Relaxed structures from a DFT study of the etch step *RuO2F + *F → RuO2F2(g) (the Ru is an adatom, and takes F from the terrace) on Ru(0001) with 1.0 F per nm² on its terrace

They can include metastable forms and reference structures, such as a clean host or a free molecule. Learned potentials proposed many of the starting structures, and made any amorphous part.

A slab (2 F, 2 O and 65 Ru atoms), relaxed in r2SCAN+rVV10 with the first 32 atoms held:
69
Lattice="10.788 0 0 -5.394 9.3427 0 0 0 22.5" pbc="T T F"
Ru 0 1.557 6
Ru 2.697 1.557 6
Ru 5.394 1.557 6
Ru 8.091 1.557 6
Ru -1.348 3.893 6
Ru 1.349 3.893 6
Ru 4.046 3.893 6
Ru 6.743 3.893 6
Ru -2.697 6.229 6
Ru 0 6.229 6
Ru 2.697 6.229 6
Ru 5.394 6.229 6
Ru -4.045 8.564 6
Ru -1.348 8.564 6
Ru 1.349 8.564 6
Ru 4.046 8.564 6
Ru 1.349 0.779 8.126
Ru 4.045 0.779 8.126
Ru 6.743 0.779 8.126
Ru 9.44 0.779 8.126
Ru 0 3.114 8.126
Ru 2.697 3.114 8.126
Ru 5.394 3.114 8.126
Ru 8.091 3.114 8.126
Ru -1.348 5.45 8.126
Ru 1.349 5.45 8.126
Ru 4.046 5.45 8.126
Ru 6.743 5.45 8.126
Ru -2.697 7.786 8.126
Ru 0 7.786 8.126
Ru 2.697 7.786 8.126
Ru 5.394 7.786 8.126
Ru 2.696 1.532 10.185
Ru 1.35 3.902 10.235
Ru 4.038 3.9 10.234
Ru -4.057 8.558 10.236
Ru -1.343 8.559 10.236
Ru -0.011 1.569 10.271
Ru 5.399 1.569 10.271
Ru 8.088 1.555 10.256
Ru -1.34 3.887 10.266
Ru 6.728 3.886 10.266
Ru -2.699 6.236 10.287
Ru 0 6.229 10.251
Ru 2.694 6.234 10.264
Ru 5.387 6.23 10.252
Ru 1.344 8.572 10.255
Ru 4.045 8.572 10.255
Ru 1.364 0.756 12.283
Ru 4.025 0.757 12.285
Ru 6.735 0.815 12.304
Ru 9.441 0.814 12.303
Ru 2.697 3.024 12.296
Ru 8.086 3.105 12.302
Ru -1.367 5.463 12.291
Ru 6.755 5.464 12.292
Ru -2.699 7.845 12.305
Ru 0.04 7.791 12.291
Ru 2.694 7.792 12.311
Ru 5.35 7.792 12.29
Ru -0.04 3.149 12.395
Ru 5.428 3.149 12.396
Ru 1.248 5.578 12.459
Ru 4.14 5.576 12.457
O 0.668 4.33 13.894
O 4.72 4.33 13.895
F -2.694 9.323 13.935
Ru 2.693 4.264 14.139
F 2.695 3.775 15.951

A slab (2 F, 2 O and 65 Ru atoms), relaxed in r2SCAN+rVV10 with the first 32 atoms held:
69
Lattice="10.788 0 0 -5.394 9.3427 0 0 0 22.5" pbc="T T F"
Ru 0 1.557 6
Ru 2.697 1.557 6
Ru 5.394 1.557 6
Ru 8.091 1.557 6
Ru -1.348 3.893 6
Ru 1.349 3.893 6
Ru 4.046 3.893 6
Ru 6.743 3.893 6
Ru -2.697 6.229 6
Ru 0 6.229 6
Ru 2.697 6.229 6
Ru 5.394 6.229 6
Ru -4.045 8.564 6
Ru -1.348 8.564 6
Ru 1.349 8.564 6
Ru 4.046 8.564 6
Ru 1.349 0.779 8.126
Ru 4.045 0.779 8.126
Ru 6.743 0.779 8.126
Ru 9.44 0.779 8.126
Ru 0 3.114 8.126
Ru 2.697 3.114 8.126
Ru 5.394 3.114 8.126
Ru 8.091 3.114 8.126
Ru -1.348 5.45 8.126
Ru 1.349 5.45 8.126
Ru 4.046 5.45 8.126
Ru 6.743 5.45 8.126
Ru -2.697 7.786 8.126
Ru 0 7.786 8.126
Ru 2.697 7.786 8.126
Ru 5.394 7.786 8.126
Ru 2.693 1.548 10.242
Ru -0.004 1.558 10.235
Ru -2.692 6.232 10.249
Ru 0.001 6.226 10.249
Ru 2.689 6.222 10.243
Ru 5.418 6.25 10.196
Ru 4.041 8.564 10.248
Ru 5.396 1.573 10.265
Ru 8.088 1.56 10.254
Ru -1.352 3.9 10.261
Ru 1.329 3.901 10.25
Ru 4.035 3.896 10.251
Ru 6.736 3.886 10.254
Ru -4.036 8.57 10.254
Ru -1.354 8.564 10.276
Ru 1.359 8.56 10.263
Ru 9.396 0.734 12.283
Ru 1.312 0.809 12.313
Ru 4.045 0.758 12.291
Ru 6.743 0.787 12.303
Ru 0.004 3.081 12.324
Ru 8.041 3.12 12.296
Ru -1.351 5.433 12.3
Ru 4.164 5.519 12.322
Ru 6.753 5.465 12.289
Ru -2.724 7.76 12.296
Ru -0.025 7.797 12.293
Ru 5.408 7.784 12.284
Ru 2.699 3.019 12.393
Ru 5.401 3.08 12.405
Ru 2.662 7.793 12.395
Ru 1.189 5.484 12.463
O 4.007 3.09 13.895
O 1.976 6.601 13.898
F 0.638 1.93 14.02
Ru 3.04 4.876 14.139
F 3.42 5.096 15.962

A slab (2 F, 2 O and 65 Ru atoms), relaxed in r2SCAN+rVV10 with the first 32 atoms held:
69
Lattice="10.788 0 0 -5.394 9.3427 0 0 0 22.5" pbc="T T F"
Ru 0 1.557 6
Ru 2.697 1.557 6
Ru 5.394 1.557 6
Ru 8.091 1.557 6
Ru -1.348 3.893 6
Ru 1.349 3.893 6
Ru 4.046 3.893 6
Ru 6.743 3.893 6
Ru -2.697 6.229 6
Ru 0 6.229 6
Ru 2.697 6.229 6
Ru 5.394 6.229 6
Ru -4.045 8.564 6
Ru -1.348 8.564 6
Ru 1.349 8.564 6
Ru 4.046 8.564 6
Ru 1.349 0.779 8.126
Ru 4.045 0.779 8.126
Ru 6.743 0.779 8.126
Ru 9.44 0.779 8.126
Ru 0 3.114 8.126
Ru 2.697 3.114 8.126
Ru 5.394 3.114 8.126
Ru 8.091 3.114 8.126
Ru -1.348 5.45 8.126
Ru 1.349 5.45 8.126
Ru 4.046 5.45 8.126
Ru 6.743 5.45 8.126
Ru -2.697 7.786 8.126
Ru 0 7.786 8.126
Ru 2.697 7.786 8.126
Ru 5.394 7.786 8.126
Ru 2.695 1.53 10.205
Ru 5.395 1.571 10.237
Ru 1.357 3.905 10.241
Ru 4.037 3.899 10.24
Ru 5.385 6.231 10.246
Ru -4.048 8.561 10.245
Ru -1.355 8.557 10.237
Ru 1.351 8.569 10.244
Ru -0.006 1.565 10.253
Ru 8.094 1.566 10.266
Ru -1.344 3.888 10.266
Ru 6.731 3.886 10.261
Ru -2.698 6.24 10.276
Ru 0.005 6.231 10.259
Ru 2.692 6.236 10.265
Ru 4.04 8.575 10.254
Ru 1.346 0.767 12.28
Ru 4.048 0.769 12.291
Ru 6.711 0.814 12.298
Ru 9.466 0.823 12.3
Ru 2.699 2.983 12.329
Ru 8.092 3.115 12.303
Ru -1.371 5.465 12.286
Ru 6.757 5.481 12.288
Ru -2.736 7.813 12.295
Ru 0.022 7.822 12.308
Ru 2.715 7.779 12.307
Ru 5.379 7.807 12.296
Ru -0.036 3.144 12.399
Ru 5.41 3.169 12.384
Ru 1.249 5.594 12.46
Ru 4.142 5.584 12.452
F 5.382 0.002 13.922
O 0.66 4.349 13.885
O 4.725 4.347 13.895
Ru 2.694 4.286 14.124
F 2.689 3.846 15.95

A molecule (2 F, 2 O and 1 Ru atoms), relaxed in r2SCAN+rVV10:
5
pbc="F F F"
Ru 0.211 -0.109 -0.065
O 1.164 -0.698 1.16
O 0.552 -0.19 -1.687
F -0.377 1.591 0.365
F -1.55 -0.595 0.227

A slab (2 F, 2 O and 65 Ru atoms), relaxed in r2SCAN+rVV10 with the first 32 atoms held:
69
Lattice="10.788 0 0 -5.394 9.3427 0 0 0 22.5" pbc="T T F"
Ru 0 1.557 6
Ru 2.697 1.557 6
Ru 5.394 1.557 6
Ru 8.091 1.557 6
Ru -1.348 3.893 6
Ru 1.349 3.893 6
Ru 4.046 3.893 6
Ru 6.743 3.893 6
Ru -2.697 6.229 6
Ru 0 6.229 6
Ru 2.697 6.229 6
Ru 5.394 6.229 6
Ru -4.045 8.564 6
Ru -1.348 8.564 6
Ru 1.349 8.564 6
Ru 4.046 8.564 6
Ru 1.349 0.779 8.126
Ru 4.045 0.779 8.126
Ru 6.743 0.779 8.126
Ru 9.44 0.779 8.126
Ru 0 3.114 8.126
Ru 2.697 3.114 8.126
Ru 5.394 3.114 8.126
Ru 8.091 3.114 8.126
Ru -1.348 5.45 8.126
Ru 1.349 5.45 8.126
Ru 4.046 5.45 8.126
Ru 6.743 5.45 8.126
Ru -2.697 7.786 8.126
Ru 0 7.786 8.126
Ru 2.697 7.786 8.126
Ru 5.394 7.786 8.126
Ru 8.093 1.556 10.245
Ru -1.345 3.902 10.246
Ru 4.045 3.875 10.211
Ru 2.693 6.242 10.247
Ru 5.414 6.249 10.231
Ru -0.002 1.561 10.268
Ru 2.686 1.563 10.258
Ru 5.395 1.562 10.262
Ru 1.355 3.902 10.27
Ru 6.739 3.893 10.254
Ru -2.696 6.229 10.258
Ru 0.004 6.228 10.264
Ru -4.053 8.575 10.272
Ru -1.36 8.569 10.262
Ru 1.351 8.563 10.254
Ru 4.045 8.567 10.275
Ru 1.36 0.82 12.305
Ru 4.049 0.774 12.293
Ru 6.73 0.789 12.283
Ru 9.436 0.813 12.298
Ru -0.018 3.106 12.305
Ru 5.396 3.106 12.292
Ru 8.099 3.113 12.293
Ru 4.139 5.376 12.261
Ru 6.757 5.439 12.287
Ru -1.383 5.462 12.301
Ru -2.702 7.791 12.299
Ru -0.074 7.827 12.299
Ru 2.693 3.131 12.383
Ru 1.249 5.427 12.412
Ru 5.376 7.749 12.356
Ru 2.672 7.913 12.373
O 3.645 4.367 13.906
Ru 2.951 6.189 14.249
O 1.192 5.556 14.308
F 4.844 7.136 14.379
F 2.338 8.12 14.451

A slab (2 F, 2 O and 65 Ru atoms), relaxed in r2SCAN+rVV10 with the first 32 atoms held:
69
Lattice="10.788 0 0 -5.394 9.3427 0 0 0 22.5" pbc="T T F"
Ru 0 1.557 6
Ru 2.697 1.557 6
Ru 5.394 1.557 6
Ru 8.091 1.557 6
Ru -1.348 3.893 6
Ru 1.349 3.893 6
Ru 4.046 3.893 6
Ru 6.743 3.893 6
Ru -2.697 6.229 6
Ru 0 6.229 6
Ru 2.697 6.229 6
Ru 5.394 6.229 6
Ru -4.045 8.564 6
Ru -1.348 8.564 6
Ru 1.349 8.564 6
Ru 4.046 8.564 6
Ru 1.349 0.779 8.126
Ru 4.045 0.779 8.126
Ru 6.743 0.779 8.126
Ru 9.44 0.779 8.126
Ru 0 3.114 8.126
Ru 2.697 3.114 8.126
Ru 5.394 3.114 8.126
Ru 8.091 3.114 8.126
Ru -1.348 5.45 8.126
Ru 1.349 5.45 8.126
Ru 4.046 5.45 8.126
Ru 6.743 5.45 8.126
Ru -2.697 7.786 8.126
Ru 0 7.786 8.126
Ru 2.697 7.786 8.126
Ru 5.394 7.786 8.126
Ru 2.694 1.519 10.2
Ru 1.332 3.898 10.238
Ru 4.061 3.901 10.241
Ru 5.395 6.232 10.239
Ru -0.019 1.57 10.254
Ru 5.389 1.574 10.261
Ru 8.084 1.564 10.256
Ru -1.349 3.887 10.268
Ru 6.724 3.884 10.275
Ru -2.704 6.228 10.265
Ru 0.003 6.223 10.258
Ru 2.687 6.216 10.278
Ru -4.058 8.559 10.269
Ru -1.351 8.561 10.259
Ru 1.341 8.569 10.255
Ru 4.04 8.566 10.253
Ru 2.623 3.005 12.249
Ru 1.351 0.766 12.283
Ru 4.038 0.755 12.28
Ru 6.741 0.783 12.302
Ru 9.407 0.779 12.301
Ru 8.11 3.113 12.309
Ru -1.379 5.463 12.302
Ru 6.759 5.462 12.296
Ru -2.706 7.773 12.303
Ru -0.026 7.814 12.294
Ru 5.396 7.782 12.287
Ru 2.684 7.858 12.293
Ru -0.017 3.091 12.393
Ru 5.341 3.103 12.365
Ru 1.287 5.523 12.43
Ru 4.089 5.528 12.371
O 1.519 2.881 13.897
Ru 2.805 4.362 14.287
O 1.399 5.574 14.33
F 4.56 3.198 14.387
F 4.163 5.873 14.451

A slab (2 F, 2 O and 65 Ru atoms), relaxed in r2SCAN+rVV10 with the first 32 atoms held:
69
Lattice="10.788 0 0 -5.394 9.3427 0 0 0 22.5" pbc="T T F"
Ru 0 1.557 6
Ru 2.697 1.557 6
Ru 5.394 1.557 6
Ru 8.091 1.557 6
Ru -1.348 3.893 6
Ru 1.349 3.893 6
Ru 4.046 3.893 6
Ru 6.743 3.893 6
Ru -2.697 6.229 6
Ru 0 6.229 6
Ru 2.697 6.229 6
Ru 5.394 6.229 6
Ru -4.045 8.564 6
Ru -1.348 8.564 6
Ru 1.349 8.564 6
Ru 4.046 8.564 6
Ru 1.349 0.779 8.126
Ru 4.045 0.779 8.126
Ru 6.743 0.779 8.126
Ru 9.44 0.779 8.126
Ru 0 3.114 8.126
Ru 2.697 3.114 8.126
Ru 5.394 3.114 8.126
Ru 8.091 3.114 8.126
Ru -1.348 5.45 8.126
Ru 1.349 5.45 8.126
Ru 4.046 5.45 8.126
Ru 6.743 5.45 8.126
Ru -2.697 7.786 8.126
Ru 0 7.786 8.126
Ru 2.697 7.786 8.126
Ru 5.394 7.786 8.126
Ru 2.709 1.538 10.229
Ru 8.086 1.564 10.248
Ru 1.342 3.907 10.236
Ru 6.742 3.903 10.249
Ru -1.339 8.561 10.248
Ru 4.042 8.565 10.243
Ru 0.004 1.564 10.26
Ru 5.394 1.553 10.258
Ru -1.353 3.896 10.255
Ru 4.03 3.894 10.258
Ru -2.687 6.236 10.255
Ru 0.009 6.239 10.251
Ru 2.702 6.224 10.278
Ru 5.397 6.23 10.261
Ru -4.05 8.569 10.262
Ru 1.346 8.566 10.262
Ru 1.328 0.764 12.296
Ru 6.751 0.805 12.304
Ru 9.421 0.781 12.29
Ru -0.052 3.109 12.294
Ru 5.461 3.113 12.317
Ru 8.063 3.116 12.299
Ru -1.342 5.458 12.296
Ru 6.815 5.488 12.296
Ru -2.696 7.788 12.295
Ru 0.006 7.792 12.303
Ru 2.679 7.817 12.302
Ru 5.407 7.804 12.289
Ru 4.062 0.822 12.373
Ru 2.588 3.052 12.378
Ru 1.393 5.433 12.377
Ru 4.086 5.566 12.392
O 3.365 1.93 13.929
O 2.091 4.259 13.922
Ru 3.989 3.804 14.283
F 4.383 5.813 14.461
F 5.349 3.402 15.508
